Relaxed structures: P63/mmc K3As(10-10) on P63/mmc WSe2(0001)

1 cell of K3As(10-10) on 6 of WSe2(0001), with [1-210] along [1-100]; the film is strained by −0.7% and −2.7% in the plane and +1.2% along its normal. The learned potential PET-MAD placed the film on the substrate, for up to three pairs of terminations. DFT then relaxed up to 6 Å on each side of the interface, with the rest of the substrate held and the rest of the film rigid, and the same atoms of each slab alone.

The interface (10 As, 30 K, 48 Se and 24 W atoms), relaxed in r2SCAN+rVV10:
112
Lattice="0 5.7146 0 -9.8979 0 0 0 0 64" pbc="T T F"
Se -8.242 0.946 6.681
Se -4.942 0.946 6.681
Se -1.643 0.946 6.681
Se -9.892 3.803 6.681
Se -6.592 3.803 6.681
Se -3.293 3.803 6.681
W -9.894 1.898 8.345
W -6.595 1.898 8.345
W -3.296 1.898 8.345
W -8.245 4.755 8.345
W -4.945 4.755 8.345
W -1.646 4.755 8.345
Se -8.245 0.945 10.005
Se -4.945 0.945 10.005
Se -1.646 0.945 10.005
Se -9.894 3.803 10.005
Se -6.595 3.803 10.005
Se -3.296 3.803 10.005
Se -6.599 1.905 13.321
Se -3.299 1.905 13.321
Se 0 1.905 13.321
Se -8.248 4.762 13.321
Se -4.949 4.762 13.321
Se -1.65 4.762 13.321
W -8.248 0.952 14.987
W -4.949 0.952 14.987
W -1.65 0.952 14.987
W -6.599 3.81 14.987
W -3.299 3.81 14.987
W 0 3.81 14.987
Se -6.599 1.905 16.654
Se -3.299 1.905 16.654
Se 0 1.905 16.654
Se -8.248 4.762 16.654
Se -4.949 4.762 16.654
Se -1.65 4.762 16.654
Se -8.248 0.952 19.863
Se -4.949 0.952 19.863
Se -1.65 0.952 19.863
Se -6.599 3.81 19.863
Se -3.299 3.81 19.863
Se 0 3.81 19.863
W -6.599 1.905 21.529
W -3.299 1.905 21.529
W 0 1.905 21.529
W -8.248 4.762 21.529
W -4.949 4.762 21.529
W -1.65 4.762 21.529
Se -8.248 0.952 23.195
Se -4.949 0.952 23.195
Se -1.65 0.952 23.195
Se -6.599 3.81 23.195
Se -3.299 3.81 23.195
Se 0 3.81 23.195
Se -1.655 4.78 26.446
Se -6.607 1.917 26.461
Se -3.313 1.917 26.454
Se -0.001 1.918 26.457
Se -8.251 4.771 26.461
Se -4.959 4.771 26.461
W -8.249 0.959 28.13
W -4.964 0.961 28.129
W -1.658 0.969 28.119
W -6.607 3.818 28.135
W -3.3 3.826 28.12
W -0.01 3.828 28.122
Se -6.609 1.914 29.807
Se -3.313 1.91 29.788
Se -0.003 1.913 29.791
Se -8.258 4.77 29.807
Se -4.95 4.767 29.8
Se -1.657 4.803 29.782
K -1.74 3.061 32.421
K -5.27 0.509 32.993
K -8.8 0.186 33.427
As -2.179 0.232 34.017
As -7.198 3.063 35.111
K -3.954 3.184 35.288
K -0.516 3.075 35.64
K -6.97 0.221 36.786
K -2.178 0.247 37.206
K -8.685 3.101 38.788
K -5.355 3.09 38.786
As -2.07 3.095 38.816
As -7.02 0.241 40.445
K -3.739 0.246 40.473
K -0.407 0.228 40.474
K -7.028 3.098 42.142
K -2.074 3.093 42.162
K -8.685 0.244 43.831
K -5.355 0.232 43.83
As -2.07 0.238 43.86
As -7.02 3.098 45.489
K -3.739 3.103 45.516
K -0.407 3.085 45.517
K -7.028 0.24 47.186
K -2.074 0.236 47.205
K -8.685 3.101 48.875
K -5.355 3.09 48.873
As -2.07 3.095 48.903
As -7.02 0.241 50.532
K -3.739 0.246 50.56
K -0.407 0.228 50.561
K -7.026 3.1 52.138
K -2.075 3.09 52.32
K -8.692 0.243 53.879
K -5.351 0.242 53.867
As -2.074 0.233 54.071
As -7.021 3.101 55.421
K -3.788 3.105 55.687
K -0.362 3.095 55.687
K -7.002 0.247 57.261

The strained slab of P63/mmc K3As(10-10) alone (10 As and 30 K atoms), relaxed in r2SCAN+rVV10:
40
Lattice="0 5.7146 0 -9.8979 0 0 0 0 38.4" pbc="T T F"
K -2.013 3.102 6.62
K -8.701 0.238 8.161
K -5.261 0.251 8.168
As -2.031 0.244 8.436
As -6.977 3.099 9.805
K -3.701 3.106 9.994
K -0.354 3.096 10.015
K -6.991 0.239 11.532
K -2.05 0.241 11.726
K -8.638 3.108 13.307
K -5.308 3.096 13.306
As -2.022 3.102 13.336
As -6.973 0.248 14.965
K -0.36 0.234 14.994
K -3.691 0.253 14.993
K -6.981 3.104 16.662
K -2.027 3.1 16.682
K -5.308 0.239 18.35
As -2.022 0.245 18.38
K -8.638 0.251 18.351
As -6.973 3.105 20.009
K -3.691 3.11 20.036
K -0.36 3.092 20.037
K -6.981 0.247 21.706
K -2.027 0.243 21.725
K -8.638 3.108 23.395
K -5.308 3.096 23.393
As -2.022 3.102 23.423
As -6.973 0.248 25.052
K -0.36 0.234 25.081
K -3.691 0.253 25.08
K -6.979 3.107 26.658
K -2.028 3.097 26.84
K -8.645 0.25 28.399
K -5.304 0.249 28.387
As -2.027 0.239 28.591
As -6.974 3.108 29.941
K -3.74 3.112 30.207
K -0.314 3.102 30.207
K -6.955 0.254 31.78
